Relaxed crystal structures

Ho4HgS2 (Cmcm), relaxed in r2SCAN:
{"group": "Cmcm", "cell": {"a": 3.909, "b": 12.779, "c": 13.451}, "sites": [["Ho", "4a", 0, 0, 0], ["Ho", "4c", 0, 0.4335, 0.25], ["Ho", "8f", 0, 0.269, 0.6187], ["Hg", "4c", 0, 0.1114, 0.25], ["S", "8f", 0, 0.3648, 0.0586]]}

HgWS2 (P-6m2), relaxed in r2SCAN:
{"group": "P-6m2", "cell": {"a": 3.194, "c": 9.637}, "sites": [["W", "1a", 0, 0, 0], ["Hg", "1b", 0, 0, 0.5], ["S", "2h", "1/3", "2/3", 0.1615]]}

Hg3W4S8 (R3m), relaxed in r2SCAN:
{"group": "R3m", "cell": {"a": 6.344, "c": 29.568}, "sites": [["W", "3a", 0, 0, 0], ["W", "9b", 0.4999, 0.5001, 0.0001], ["S", "3a", 0, 0, 0.7195], ["S", "3a", 0, 0, 0.614], ["S", "9b", 0.1665, 0.8335, 0.053], ["S", "9b", 0.1667, 0.8333, 0.9471], ["Hg", "3a", 0, 0, 0.1662], ["Hg", "3a", 0, 0, 0.8378], ["Hg", "3a", 0, 0, 0.4961]]}

HgW2Se2S2 (P-3m1), relaxed in r2SCAN:
{"group": "P-3m1", "cell": {"a": 3.251, "c": 16.474}, "sites": [["Hg", "1a", 0, 0, 0], ["Se", "2d", "1/3", "2/3", 0.2017], ["W", "2d", "2/3", "1/3", 0.3045], ["S", "2d", "1/3", "2/3", 0.3971]]}

HgW2Se2S2 (P-3m1), relaxed in r2SCANh:
{"group": "P-3m1", "cell": {"a": 3.241, "c": 16.505}, "sites": [["Hg", "1a", 0, 0, 0], ["Se", "2d", "1/3", "2/3", 0.2024], ["W", "2d", "2/3", "1/3", 0.3047], ["S", "2d", "1/3", "2/3", 0.3969]]}

HgHf2S4 (P-3m1), relaxed in r2SCAN:
{"group": "P-3m1", "cell": {"a": 3.639, "c": 15.454}, "sites": [["Hg", "1a", 0, 0, 0], ["S", "2d", "1/3", "2/3", 0.2083], ["Hf", "2c", 0, 0, 0.3014], ["S", "2d", "2/3", "1/3", 0.3943]]}

HgW2SeS3 (P2/m), relaxed in r2SCAN:
{"group": "P2/m", "cell": {"a": 5.571, "b": 3.22, "c": 16.33, "beta": 90.24}, "sites": [["Hg", "1a", 0, 0, 0], ["Hg", "1e", 0.5, 0.5, 0], ["Se", "2m", 0.33, 0, 0.1967], ["S", "2n", 0.8299, 0.5, 0.207], ["W", "2m", 0.6672, 0, 0.3014], ["W", "2n", 0.1616, 0.5, 0.3014], ["S", "2m", 0.3325, 0, 0.3948], ["S", "2n", 0.8318, 0.5, 0.3969]]}

HgW2Se2S2 (R-3m), relaxed in r2SCAN:
{"group": "R-3m", "cell": {"a": 3.251, "c": 49.407}, "sites": [["Hg", "3a", 0, 0, 0], ["Se", "6c", 0, 0, 0.7339], ["W", "6c", 0, 0, 0.1015], ["S", "6c", 0, 0, 0.799]]}

HgW2Se2S2 (P63/mmc), relaxed in r2SCAN:
{"group": "P6_3/mmc", "cell": {"a": 3.251, "c": 32.863}, "sites": [["Hg", "2b", 0, 0, 0.25], ["Se", "4f", "1/3", "2/3", 0.1495], ["W", "4f", "1/3", "2/3", 0.598], ["S", "4f", "1/3", "2/3", 0.0516]]}

HgW2Se2S2 (Pm), relaxed in r2SCAN:
{"group": "Pm", "cell": {"a": 5.621, "b": 3.253, "c": 16.798, "beta": 97.59}, "sites": [["Hg", "1a", 0, 0, 0], ["Hg", "1b", 0.4968, 0.5, 0.9901], ["W", "1a", 0.0982, 0, 0.2898], ["W", "1a", 0.1951, 0, 0.7027], ["W", "1b", 0.5865, 0.5, 0.2899], ["W", "1b", 0.6945, 0.5, 0.7023], ["Se", "1a", 0.4875, 0, 0.5996], ["Se", "1a", 0.7195, 0, 0.189], ["Se", "1a", 0.7996, 0, 0.3906], ["Se", "1b", 0.0687, 0.5, 0.8054], ["S", "1a", 0.5641, 0, 0.7931], ["S", "1b", 0.222, 0.5, 0.1971], ["S", "1b", 0.2948, 0.5, 0.3824], ["S", "1b", 0.9925, 0.5, 0.612]]}
